Relaxed structures: amorphous Si58Mg33Ta9 oxide

A learned potential made each cell by melting and quenching, and set its density. DFT then relaxed only the atoms.

A cell of the glass (Mg10O49Si17Ta2), relaxed in r2SCAN:
78
Lattice="10.2037 0 0 0 10.2037 0 0 0 10.2037" pbc="T T T"
O 0.648 5.39 0.029
Mg 4.495 6.091 0.284
O 3.188 4.637 0.522
O 8.295 6.652 0.456
O 1.33 2.857 0.782
O 3.111 7.526 0.791
O 4.962 1.362 1.009
Si 8.169 3.029 1.18
Mg 4.293 3.158 1.212
O 7.146 4.263 1.296
O 0.544 7.831 1.297
O 6.496 9.429 1.278
Si 7.302 5.908 1.537
O 7.519 1.663 1.698
O 5.831 6.569 1.67
Si 6.181 0.733 1.806
Si 0.621 2.554 2.209
O 9.393 3.393 2.23
O 0.225 0.992 2.476
Mg 5.3 8.276 2.46
Ta 2.046 7.894 2.562
O 3.495 8.886 2.902
O 8.08 6.029 2.969
O 4.054 3.277 3.111
O 6.043 0.576 3.446
O 1.438 3.129 3.456
O 2.198 6.328 3.681
O 0.848 8.973 3.663
Si 10.105 0.057 3.795
O 8.498 9.728 3.853
Si 2.931 2.978 4.16
Mg 7.902 7.568 4.203
Mg 8.938 4.782 4.262
O 5.978 8.016 4.298
Si 7.231 0.429 4.528
O 2.99 1.589 4.969
O 7.813 1.871 4.995
O 0.008 1.005 5.112
Si 2.367 5.77 5.205
O 2.789 4.185 5.353
O 8.672 6.311 5.468
Si 5.524 8.739 5.682
Si 9.208 2.047 5.849
O 9.64 3.591 5.77
O 4.125 9.511 5.78
O 6.739 9.847 5.857
O 0.946 5.912 5.99
O 3.458 6.621 6.017
Si 3.243 0.616 6.296
O 9.938 8.429 6.347
Si 9.8 6.88 6.47
O 5.653 7.61 6.886
O 1.895 0.227 7.007
Si 4.511 6.517 7.246
O 4.154 1.537 7.279
O 4.905 4.902 7.291
O 9.006 1.672 7.44
Mg 0.316 4.464 7.394
Mg 3.493 3.325 7.563
Mg 0.519 9.42 7.783
O 7.089 3.413 7.949
O 9.705 6.229 7.982
O 1.824 3.844 8.497
Si 7.87 2.113 8.558
Si 5.829 4.255 8.581
O 3.8 6.896 8.661
O 6.938 0.87 8.975
O 1.485 8.096 8.985
Mg 4.827 1.02 9.12
O 4.819 3.155 9.221
O 9.222 8.792 9.203
O 3.893 9.493 9.292
O 6.077 5.535 9.45
Si 3.036 8.188 9.461
Mg 7.491 9.363 9.792
O 8.685 2.726 9.866
Ta 9.987 7.169 9.892
Si 1.76 4.229 10.107

A cell of the glass (Mg10O49Si17Ta2), relaxed in r2SCAN:
78
Lattice="10.2037 0 0 0 10.2037 0 0 0 10.2037" pbc="T T T"
O 9.507 2.265 0.114
O 3.357 2.519 0.074
O 5.292 5.173 0.1
Mg 4.571 7.002 0.177
O 6.833 3.467 0.498
Mg 0.299 3.982 0.509
O 7.172 0.008 0.597
O 8.522 8.034 0.968
Si 9.813 6.963 1.135
Mg 7.964 1.724 1.231
O 9.499 5.416 1.275
Si 2.976 2.622 1.656
Si 7.752 9.261 1.752
Ta 5.793 4.484 1.904
O 1.602 3.363 2.079
O 3.132 1.075 2.161
O 5.089 6.445 2.182
O 4.233 3.508 2.331
O 0.384 7.405 2.512
O 8.562 0.075 2.7
O 4.134 8.849 2.658
O 6.736 8.481 2.824
O 6.661 2.686 3.123
O 7.181 5.066 3.083
Si 5.288 7.777 3.133
Si 3.084 10.001 3.157
O 1.611 9.458 3.402
Si 0.823 8.1 3.901
Mg 0.808 3.806 4.036
Si 7.495 3.796 4.095
Mg 5.419 1.437 4.261
O 9.01 3.331 4.393
Mg 8.245 9.423 4.419
O 3.669 0.462 4.534
O 1.935 7.234 4.73
O 5.212 7.471 4.693
O 9.813 8.38 4.897
O 6.504 0.069 5.11
O 1.254 2.177 5.094
O 6.543 4.1 5.387
O 1.349 4.863 5.71
Mg 9.535 1.985 5.919
O 4.745 2.321 5.903
Ta 2.578 1.287 6.021
Si 2.056 6.279 6.048
O 8.75 0.169 6.148
O 3.667 6.154 6.341
Si 4.945 7.161 6.272
Si 7.193 0.48 6.507
Si 5.98 3.123 6.563
O 1.619 10.102 6.589
O 7.263 2.097 6.71
O 8.785 5.32 6.755
O 6.293 6.529 6.878
O 4.531 8.548 7.045
Mg 9.99 8.947 7.033
Mg 0.172 4.422 7.379
O 1.319 6.924 7.407
Si 7.827 6.321 7.516
O 2.877 2.202 7.672
O 10.101 2.438 7.731
O 8.427 7.797 7.792
O 6.491 10.071 7.842
O 5.779 3.708 8.068
Si 5.086 9.314 8.376
O 9.378 0.01 8.72
O 4.019 0.226 8.916
Si 10.099 1.412 9.031
O 7.493 5.535 8.972
Si 2.936 1.45 9.103
O 1.014 4.908 9.085
Si 1.501 6.468 9.054
Mg 7.839 9.053 9.226
Si 6.42 4.428 9.369
O 1.443 0.998 9.475
O 2.956 6.785 9.539
O 5.654 8.322 9.485
O 0.439 7.322 9.975

A cell of the glass (Mg9O51Si16Ta4), relaxed in r2SCAN:
80
Lattice="10.3048 0 0 0 10.3048 0 0 0 10.3048" pbc="T T T"
O 9.558 2.547 0.068
O 1.695 3.598 0.146
Si 2.691 0.061 0.15
Ta 7.553 8.708 0.17
O 1.309 0.912 0.371
O 3.852 6.988 0.466
Si 9.052 3.937 0.818
O 5.827 9.602 0.944
O 5.684 5.423 1.341
Ta 5.526 3.286 1.632
O 7.629 3.586 1.609
O 3.31 10.152 1.647
O 8.298 8.308 1.833
O 3.82 3.869 2.031
Si 4.869 10.213 2.089
Mg 1.792 3.842 2.218
O 5.358 1.462 2.283
O 9.829 4.114 2.294
Mg 3.955 5.888 2.454
O 1.998 5.746 2.768
O 1.487 2.302 3.309
O 10.303 7.508 3.257
Si 8.709 7.789 3.328
O 4.861 9.287 3.445
Ta 8.352 3.778 3.581
O 6.322 3.742 3.719
Si 1.374 6.821 3.773
O 7.845 6.559 3.877
O 2.537 7.957 3.929
O 8.584 2.054 3.995
O 4.862 5.836 4.218
O 8.411 9.097 4.285
Si 1.553 1.203 4.389
Si 3.564 9.098 4.422
O 2.81 0.217 4.488
O 0.247 0.365 4.768
Si 5.202 4.371 4.816
O 3.855 3.467 4.955
O 9.175 4.589 5.081
O 1.028 6.152 5.227
Mg 6.429 6.532 5.226
Ta 8.686 0.375 5.263
O 6.777 0.796 5.485
O 4.159 8.655 5.851
O 1.793 2.136 5.963
Si 10.169 5.434 6.084
O 5.985 4.594 6.203
Si 3.401 2.667 6.287
O 4.343 1.376 6.367
O 9.377 2.002 6.614
Si 5.836 0.945 6.772
O 6.369 7.6 6.837
Si 0.49 2.633 6.98
O 0.569 4.248 7
O 8.691 9.873 6.955
O 9.447 6.441 7.104
Si 5.023 8.439 7.198
Mg 8.262 8.004 7.415
O 3.479 3.499 7.624
O 5.631 9.888 7.679
O 6.513 1.941 7.863
Mg 5.534 3.781 8.083
Mg 8.429 1.137 8.253
O 3.999 7.868 8.305
O 0.886 2.054 8.416
Mg 2.815 4.605 9.108
O 4.775 5.248 9.126
O 1.85 6.397 9.104
Mg 10.097 6.441 9.105
O 8.867 8.025 9.312
O 3.759 0.728 9.514
Si 2.916 7.555 9.494
Mg 5.682 0.859 9.637
O 7.641 0.123 9.703
O 6.359 7.333 9.875
O 2.157 8.893 9.941
Si 0.851 2.3 10.028
O 9.136 5.154 10.147
O 5.599 2.852 10.17
Si 5.273 6.211 10.301

A cell of the glass (Mg10O51Si18Ta2), relaxed in r2SCAN:
81
Lattice="10.3422 0 0 0 10.3422 0 0 0 10.3422" pbc="T T T"
O 8.643 6.727 -0.001
O 7.171 1.497 0.098
O 4.839 0.308 0.294
Si 10.166 6.936 0.376
Si 1.503 4.458 0.708
O 0.586 0.808 0.872
O 2.876 5.227 0.862
O 9.227 2.781 1.136
O 0.284 5.513 1.129
Mg 6.968 6.945 1.118
O 5.461 3.27 1.177
O 3.395 7.795 1.281
O 0.086 8.137 1.444
O 7.511 4.917 1.725
O 5.243 5.868 1.683
Si 0.196 2.07 1.823
O 1.343 3.224 1.756
Si 3.631 6.346 1.821
Mg 4.25 9.394 1.766
Si 6.036 4.476 2.059
O 6.166 8.728 2.213
Mg 9.128 5.19 2.75
Si 9.603 8.327 2.844
O 8.517 7.1 2.918
O 8.587 9.575 3.023
O 3.805 0.036 3.349
O 10.286 1.676 3.361
O 3.327 6.061 3.363
O 5.804 4.021 3.637
Ta 6.952 8.69 3.89
O 0.267 8.324 4.147
O 8.243 4.221 4.384
O 0.22 5.056 4.422
O 6.197 7.11 4.552
Mg 2.085 5.521 4.72
Si 4.267 10.325 4.835
Si 6.756 3.738 4.933
Mg 4.66 5.674 4.878
O 5.935 10.003 4.933
Si 0.276 1.546 4.957
O 3.345 3.952 5.021
O 1.856 1.681 5.177
Si 9.552 4.313 5.433
O 8.34 8.386 5.449
Si 9.888 8.877 5.523
O 10.063 0.154 5.577
O 4.268 1.412 5.743
O 6.937 2.416 5.817
Si 3.07 2.589 5.776
O 9.957 2.784 5.785
O 3.584 9.229 5.812
O 6.243 4.833 6.048
Mg 7.502 6.527 5.994
O 3.179 6.588 6.003
O 8.992 5.126 6.703
Mg 6.139 0.817 6.787
Si 3.541 7.927 6.795
O 0.164 8.17 6.848
O 2.709 3.08 7.302
Mg 6.845 3.551 7.542
O 4.967 7.726 7.519
O 7.39 6.977 7.844
O 2.486 8.317 7.989
O 6.637 9.699 8.091
O 5.695 2.176 8.31
Si 6.326 8.096 8.333
Si 0.923 8.257 8.279
Mg 8.641 5.696 8.639
O 1.58 1.328 8.773
Si 2.232 2.801 8.796
O 0.299 9.48 9.137
O 9.378 1.472 9.196
O 8.019 3.766 9.161
O 0.585 6.978 9.259
O 1.247 3.917 9.51
Si 0.376 0.666 9.596
O 3.459 2.742 9.821
O 6.249 8.023 9.951
Ta 5.18 2.036 10.12
Si 8.423 2.472 10.068
Mg 6.655 9.905 10.168

A cell of the glass (Mg10O49Si17Ta2), relaxed in r2SCAN:
78
Lattice="10.2037 0 0 0 10.2037 0 0 0 10.2037" pbc="T T T"
Si 4.166 2.078 0.06
O 8.832 3.061 0.052
Si 2.11 0.674 0.2
Mg 6.98 2.288 0.251
O 3.832 7.754 0.417
Mg 10.145 6.069 0.461
Si 7.129 5.835 0.594
O 2.565 2.184 0.811
Mg 2.248 4.171 0.87
O 5.223 1.907 1.378
O 5.878 6.466 1.392
O 8.457 5.738 1.467
O 1.841 9.849 1.486
Si 9.392 3.222 1.565
Si 4.273 6.764 1.648
O 9.81 1.63 1.824
O 3.32 5.473 1.843
O 0.596 7.284 1.834
O 0.387 4.268 1.85
O 7.275 0.685 2.133
Si 0.79 8.803 2.306
O 9.481 9.431 2.474
O 8.125 3.409 2.585
Si 8.821 0.676 2.732
Si 5.79 1.146 2.77
Mg 9.777 5.696 3.093
O 4.106 7.472 3.071
Mg 2.912 0.121 3.279
O 4.95 10.102 3.358
O 3.123 1.959 3.705
O 1.513 8.908 3.747
O 6.15 2.265 3.891
Mg 3.093 5.939 3.904
O 8.722 1.285 4.224
Ta 7.831 3.048 4.506
O 8.995 6.892 4.481
Mg 5.061 8.332 4.456
O 1.211 5.705 4.554
O 9.609 3.886 4.73
O 4.049 4.385 4.722
Si 3.339 2.938 4.922
O 7.15 4.886 4.946
Mg 0.554 7.706 4.994
Si 7.729 6.397 5.337
O 6.371 7.233 5.287
Si 0.751 4.407 5.47
O 1.881 3.278 5.602
O 3.772 7.06 5.673
Mg 5.194 5.5 5.879
O 4.211 2.107 6.114
O 7.317 2.564 6.359
O 1.453 8.224 6.535
O 8.154 6.291 6.918
Si 2.803 7.514 6.914
O 0.317 4.801 6.988
Ta 5.717 2.076 7.174
O 6.211 0.217 7.273
O 5.415 4.147 7.533
O 2.427 6.125 7.722
O 3.718 8.361 7.975
O 8.198 8.709 7.983
Si 0.987 5.613 8.207
Si 8.5 7.139 8.226
Si 6.996 9.693 8.523
O 10.059 6.795 8.664
O 4.962 6.238 8.893
O 5.478 2.069 9.098
Si 5.163 4.641 9.069
Si 4.605 7.828 9.201
O 5.921 8.767 9.312
O 0.936 0.63 9.381
O 7.703 0.64 9.409
Mg 9.47 1.358 9.529
O 7.643 6.672 9.498
O 1.141 4.894 9.616
O 3.632 0.554 9.787
O 3.973 3.765 9.833
O 6.472 4.448 10.094

A cell of the glass (Mg9O51Si16Ta4), relaxed in r2SCAN:
80
Lattice="10.3048 0 0 0 10.3048 0 0 0 10.3048" pbc="T T T"
O 3.913 1.091 0.138
O 7.982 1.395 0.178
Ta 1.555 4.071 0.461
O 5.866 2.818 0.642
O 10.158 4.885 0.61
Mg 4.334 6.057 0.591
O 6.596 8.766 0.561
O 3.525 3.77 0.789
Mg 3.568 9.623 0.782
Si 4.32 2.358 0.98
Si 8.602 5.03 1.031
O 1.395 2.142 1.233
Si 7.266 2.303 1.276
Si 0.751 0.581 1.364
O 8.168 3.57 1.643
O 1.873 9.771 1.885
O 5.302 7.035 2.108
Si 6.207 8.364 2.083
O 8.33 6.055 2.224
O 1.5 4.414 2.523
O 5.183 9.676 2.455
O 10.039 0.881 2.58
O 6.993 1.377 2.623
O 4.408 1.934 2.592
O 7.461 8.379 3.099
Si 5.51 0.829 3.158
Mg 1.134 2.472 3.226
O 2.74 6.63 3.292
O 0.222 6.846 3.429
Mg 1.64 8.366 3.355
Si 1.436 5.714 3.533
Mg 4.693 6.464 3.973
Ta 8.46 6.909 3.992
Mg 8.794 1.457 4.164
O 5.085 4.493 4.231
O 10.083 2.9 4.488
O 2.509 1.68 4.635
O 6.786 6.284 4.647
O 5.35 0.979 4.72
Mg 4.235 2.753 4.702
O 7.423 2.919 5.034
O 1.246 5.006 5.001
O 8.9 5.225 5.096
O 0.198 0.052 5.269
O 2.103 8.737 5.254
Si 10.151 4.221 5.387
O 9.009 8.155 5.381
Ta 6.548 4.461 5.488
O 4.489 7.586 5.53
O 8.109 0.331 5.834
Ta 1.978 0.416 5.886
Si 9.297 9.582 6.105
Mg 6.528 1.483 6.214
Si 3.328 8.263 6.324
O 5.168 3.287 6.41
O 3.417 9.86 6.866
O 10.211 3.807 6.952
O 1.371 1.546 7.267
O 6.921 5.013 7.406
O 2.868 7.323 7.613
O 9.957 9.373 7.625
Si 0.294 2.576 7.916
O 6.677 2.031 8.151
O 9.272 1.755 8.295
Mg 5.495 3.548 8.306
O 6.829 7.421 8.613
O 7.466 9.978 8.642
Si 6.744 5.82 8.817
Si 7.848 1.243 8.878
O 1.095 3.23 9.161
Si 2.52 7.241 9.2
Si 10.249 9.076 9.222
O 5.314 5.277 9.351
O 1.15 8.052 9.378
Si 7.444 8.615 9.509
O 2.35 5.725 9.908
O 8.983 8.304 9.874
O 7.831 5.369 9.951
O 0.273 0.073 10.167
O 3.648 7.872 10.176
